Relaxed structures from a DFT study of cyclo[CH2CHCHCHCHCH] adsorbed on Si-terminated hexagonal MoSi2(10-11)

They can include metastable forms and reference structures, such as a clean host or a free molecule. Learned potentials proposed many of the starting structures, and made any amorphous part.

A slab (C6H7Mo18Si42), relaxed in rev-vdW-DF2 with the first 27 atoms held:
73
Lattice="10.3614 0 0 -1.1248 10.3002 0 0 0 22.5" pbc="T T F"
Si 4.466 0.665 6
Si 9.451 2.389 6.018
Si 7.545 4.098 6
Si 2.169 5.822 6.018
Si 0.262 7.532 6
Si 5.248 9.255 6.018
Si 1.502 1.751 6.596
Si 4.58 5.184 6.596
Si 7.659 8.617 6.596
Si 7.383 1.099 7.139
Mo 5.476 2.832 7.148
Si 0.1 4.532 7.139
Mo 8.555 6.265 7.148
Si 3.179 7.965 7.139
Mo 1.273 9.699 7.148
Mo 9.818 0.487 7.717
Mo 2.536 3.92 7.717
Mo 5.614 7.354 7.717
Si 3.408 1.566 8.296
Mo 8.417 3.292 8.287
Si 6.487 4.999 8.296
Mo 1.134 6.726 8.287
Si -0.796 8.433 8.296
Mo 4.213 10.159 8.287
Si 0.491 2.657 8.839
Si 3.57 6.09 8.839
Si 6.649 9.524 8.839
Si 1.379 0.376 9.377
Si 6.367 2.075 9.429
Si 4.484 3.79 9.368
Si 9.433 5.54 9.435
Si 7.538 7.241 9.374
Si 2.155 9.003 9.402
Si 8.788 1.48 10.095
Si 1.436 4.904 10.061
Si 4.551 8.339 10.06
Mo 2.345 2.565 10.488
Si 7.4 4.245 10.52
Mo 8.511 9.419 10.469
Si 4.282 0.826 10.621
Mo 5.401 5.973 10.551
Si 0.049 7.669 10.6
Mo 2.464 7.079 11.039
Mo 6.72 0.172 11.207
Mo 9.838 3.604 11.256
Mo 5.276 3.028 11.627
Si 3.374 4.739 11.622
Mo 8.332 6.496 11.601
Mo 1.067 9.908 11.596
Si 6.41 8.084 11.837
Si 0.337 1.255 11.855
Si 7.691 2.386 12.249
Si 3.459 9.168 12.246
Si 0.35 5.88 12.4
Si 6.614 4.954 12.739
Si 3.225 1.64 12.842
Si 1.572 3.441 12.845
Si 4.279 6.862 12.804
Si 9.407 8.591 12.797
Si 7.613 10.218 12.816
C 0.938 5.805 14.306
C 1.862 4.576 14.443
H 4.006 4.115 14.477
C 3.84 6.301 14.628
H -0.042 5.589 14.77
C 3.315 4.868 14.889
C 1.487 7.063 14.865
C 2.804 7.31 15.016
H 1.423 3.912 15.209
H 4.759 6.447 15.22
H 0.766 7.832 15.157
H 3.137 8.271 15.417
H 3.347 4.745 15.986

A slab (C6H7Mo18Si42), relaxed in rev-vdW-DF2 with the first 27 atoms held:
73
Lattice="10.3614 0 0 -1.1248 10.3002 0 0 0 22.5" pbc="T T F"
Si 4.466 0.665 6
Si 9.451 2.389 6.018
Si 7.545 4.098 6
Si 2.169 5.822 6.018
Si 0.262 7.532 6
Si 5.248 9.255 6.018
Si 1.502 1.751 6.596
Si 4.58 5.184 6.596
Si 7.659 8.617 6.596
Si 7.383 1.099 7.139
Mo 5.476 2.832 7.148
Si 0.1 4.532 7.139
Mo 8.555 6.265 7.148
Si 3.179 7.965 7.139
Mo 1.273 9.699 7.148
Mo 9.818 0.487 7.717
Mo 2.536 3.92 7.717
Mo 5.614 7.354 7.717
Si 3.408 1.566 8.296
Mo 8.417 3.292 8.287
Si 6.487 4.999 8.296
Mo 1.134 6.726 8.287
Si -0.796 8.433 8.296
Mo 4.213 10.159 8.287
Si 0.491 2.657 8.839
Si 3.57 6.09 8.839
Si 6.649 9.524 8.839
Si 1.387 0.373 9.371
Si 6.353 2.082 9.424
Si 4.463 3.797 9.388
Si 9.457 5.543 9.423
Si 7.546 7.235 9.37
Si 2.168 8.985 9.431
Si 8.767 1.472 10.076
Si 1.489 4.911 10.075
Si 4.567 8.339 10.06
Mo 2.345 2.554 10.477
Si 7.38 4.234 10.509
Mo 5.413 5.961 10.54
Mo 8.497 9.421 10.483
Si 4.278 0.801 10.625
Si 0.069 7.711 10.57
Mo 6.715 0.188 11.161
Mo 9.792 3.629 11.187
Mo 2.482 7.075 11.154
Mo 5.262 3.034 11.63
Mo 8.358 6.47 11.603
Mo 1.048 9.928 11.587
Si 0.302 1.27 11.817
Si 3.362 4.692 11.831
Si 6.503 8.159 11.8
Si 7.682 2.382 12.226
Si 0.401 5.87 12.223
Si 3.4 9.271 12.452
Si 6.588 4.962 12.714
Si 4.507 7.008 12.684
Si 8.796 0.017 12.846
Si 3.175 1.722 12.807
Si 1.484 3.446 12.834
Si 9.392 8.583 12.825
H 5.774 8.893 14.609
C 3.638 9.325 14.552
H 4.842 0.109 14.711
C 4.632 7.037 14.672
C 2.369 8.75 14.904
H 1.479 9.382 14.891
H 5.469 6.39 14.973
C 3.318 6.522 15.038
C 4.833 8.513 15.034
H 3.18 5.441 15.129
C 2.228 7.377 15.151
H 1.241 6.971 15.378
H 4.91 8.607 16.136

A slab (C6H7Mo18Si42), relaxed in rev-vdW-DF2 with the first 27 atoms held:
73
Lattice="10.3614 0 0 -1.1248 10.3002 0 0 0 22.5" pbc="T T F"
Si 4.466 0.665 6
Si 9.451 2.389 6.018
Si 7.545 4.098 6
Si 2.169 5.822 6.018
Si 0.262 7.532 6
Si 5.248 9.255 6.018
Si 1.502 1.751 6.596
Si 4.58 5.184 6.596
Si 7.659 8.617 6.596
Si 7.383 1.099 7.139
Mo 5.476 2.832 7.148
Si 0.1 4.532 7.139
Mo 8.555 6.265 7.148
Si 3.179 7.965 7.139
Mo 1.273 9.699 7.148
Mo 9.818 0.487 7.717
Mo 2.536 3.92 7.717
Mo 5.614 7.354 7.717
Si 3.408 1.566 8.296
Mo 8.417 3.292 8.287
Si 6.487 4.999 8.296
Mo 1.134 6.726 8.287
Si -0.796 8.433 8.296
Mo 4.213 10.159 8.287
Si 0.491 2.657 8.839
Si 3.57 6.09 8.839
Si 6.649 9.524 8.839
Si 1.381 0.372 9.38
Si 6.359 2.136 9.399
Si 4.456 3.807 9.375
Si 9.447 5.515 9.428
Si 7.554 7.229 9.378
Si 2.157 8.975 9.435
Si 8.763 1.471 10.055
Si 1.502 4.91 10.09
Si 4.528 8.335 10.06
Mo 2.356 2.55 10.473
Mo 5.42 5.987 10.484
Si 0.109 7.683 10.517
Si 4.256 0.793 10.607
Si 7.366 4.261 10.593
Mo 8.469 9.404 10.579
Mo 6.672 0.221 11.023
Mo 9.802 3.611 11.201
Mo 2.54 7.044 11.228
Mo 5.271 3.038 11.592
Mo 8.35 6.46 11.627
Mo 1.06 9.922 11.608
Si 6.431 8.168 11.691
Si 0.268 1.219 11.845
Si 3.403 4.682 11.853
Si 7.666 2.339 12.216
Si 0.406 5.824 12.243
Si 3.473 9.293 12.417
Si -0.661 8.383 12.746
Si 8.473 0.074 12.805
Si 3.25 1.713 12.81
Si 1.465 3.36 12.822
Si 6.342 5.062 12.803
Si 4.59 6.856 12.798
H 6.098 0.974 14.24
C 4.183 9.236 14.274
C 4.673 7.796 14.543
C 6.705 9.961 14.615
C 6.321 0.013 14.732
H 3.259 9.397 14.858
H 3.92 7.223 15.112
C 6.022 7.635 15.14
C 6.969 8.591 15.125
H 8.394 0.392 15.225
H 6.262 6.648 15.544
H 7.964 8.371 15.521
H 6.15 0.176 15.812

A slab (C6H7Mo18Si42), relaxed in rev-vdW-DF2 with the first 27 atoms held:
73
Lattice="10.3614 0 0 -1.1248 10.3002 0 0 0 22.5" pbc="T T F"
Si 4.466 0.665 6
Si 9.451 2.389 6.018
Si 7.545 4.098 6
Si 2.169 5.822 6.018
Si 0.262 7.532 6
Si 5.248 9.255 6.018
Si 1.502 1.751 6.596
Si 4.58 5.184 6.596
Si 7.659 8.617 6.596
Si 7.383 1.099 7.139
Mo 5.476 2.832 7.148
Si 0.1 4.532 7.139
Mo 8.555 6.265 7.148
Si 3.179 7.965 7.139
Mo 1.273 9.699 7.148
Mo 9.818 0.487 7.717
Mo 2.536 3.92 7.717
Mo 5.614 7.354 7.717
Si 3.408 1.566 8.296
Mo 8.417 3.292 8.287
Si 6.487 4.999 8.296
Mo 1.134 6.726 8.287
Si -0.796 8.433 8.296
Mo 4.213 10.159 8.287
Si 0.491 2.657 8.839
Si 3.57 6.09 8.839
Si 6.649 9.524 8.839
Si 1.387 0.367 9.375
Si 6.367 2.114 9.412
Si 4.464 3.808 9.352
Si 9.421 5.512 9.424
Si 7.549 7.24 9.398
Si 2.172 8.956 9.402
Si 8.757 1.501 10.132
Si 1.477 4.894 10.066
Si 4.575 8.335 10.053
Si 4.302 0.8 10.486
Mo 5.433 5.984 10.47
Si 0.101 7.656 10.502
Mo 8.527 9.462 10.538
Mo 2.287 2.511 10.586
Si 7.351 4.227 10.64
Mo 2.524 7.054 11.144
Mo 6.701 0.175 11.174
Mo 9.77 3.655 11.176
Mo 5.229 3.043 11.555
Mo 8.352 6.476 11.623
Mo 1.128 9.849 11.572
Si 0.333 1.261 11.81
Si 3.408 4.702 11.864
Si 6.384 8.04 11.882
Si 0.45 5.844 12.246
Si 3.514 9.233 12.213
Si 7.487 2.325 12.344
Si 3.544 1.525 12.696
Si -0.712 8.383 12.695
Si 7.462 10.111 12.729
Si 1.404 3.628 12.793
Si 6.215 5.151 12.801
Si 4.483 6.842 12.86
C 9.51 3.445 13.668
C 0.281 1.242 13.822
H 9.486 4.484 14.025
H 1.174 0.694 14.147
C 8.202 2.728 14.054
C 0.398 2.718 14.156
C 9.373 0.529 14.35
H 7.511 3.444 14.527
C 8.396 1.528 14.977
H 8.503 10.03 15.062
H 7.423 1.049 15.18
H 0.674 2.901 15.21
H 8.797 1.861 15.953

A slab (C6H7Mo18Si42), relaxed in rev-vdW-DF2 with the first 27 atoms held:
73
Lattice="10.3614 0 0 -1.1248 10.3002 0 0 0 22.5" pbc="T T F"
Si 4.466 0.665 6
Si 9.451 2.389 6.018
Si 7.545 4.098 6
Si 2.169 5.822 6.018
Si 0.262 7.532 6
Si 5.248 9.255 6.018
Si 1.502 1.751 6.596
Si 4.58 5.184 6.596
Si 7.659 8.617 6.596
Si 7.383 1.099 7.139
Mo 5.476 2.832 7.148
Si 0.1 4.532 7.139
Mo 8.555 6.265 7.148
Si 3.179 7.965 7.139
Mo 1.273 9.699 7.148
Mo 9.818 0.487 7.717
Mo 2.536 3.92 7.717
Mo 5.614 7.354 7.717
Si 3.408 1.566 8.296
Mo 8.417 3.292 8.287
Si 6.487 4.999 8.296
Mo 1.134 6.726 8.287
Si -0.796 8.433 8.296
Mo 4.213 10.159 8.287
Si 0.491 2.657 8.839
Si 3.57 6.09 8.839
Si 6.649 9.524 8.839
Si 1.387 0.372 9.372
Si 6.357 2.09 9.42
Si 4.466 3.806 9.379
Si 9.451 5.541 9.419
Si 7.547 7.239 9.374
Si 2.159 8.974 9.427
Si 8.766 1.477 10.081
Si 1.491 4.906 10.071
Si 4.567 8.344 10.074
Mo 2.333 2.551 10.478
Si 7.37 4.247 10.508
Mo 8.501 9.43 10.479
Si 4.274 0.836 10.577
Mo 5.42 5.967 10.584
Si 0.066 7.709 10.582
Mo 6.703 0.195 11.188
Mo 9.788 3.627 11.176
Mo 2.481 7.065 11.156
Mo 5.266 3.031 11.599
Mo 8.351 6.459 11.597
Mo 1.049 9.924 11.61
Si 0.304 1.277 11.831
Si 3.366 4.686 11.825
Si 6.51 8.156 11.821
Si 7.656 2.436 12.229
Si 0.397 5.847 12.212
Si 3.427 9.298 12.236
Si 8.774 0.016 12.846
Si 3.222 1.733 12.817
Si 1.478 3.429 12.833
Si 6.559 4.961 12.803
Si 4.465 7.052 12.761
Si 9.367 8.586 12.827
C 6.432 5.217 14.847
C 4.584 6.892 14.751
H 6.713 7.375 14.758
H 4.213 7.886 15.047
H 7.47 4.974 15.116
C 3.662 5.82 15.105
H 2.59 6.032 15.108
C 5.468 4.219 15.234
C 6.022 6.641 15.201
H 5.789 3.179 15.332
C 4.116 4.534 15.368
H 3.398 3.746 15.597
H 6.073 6.761 16.301
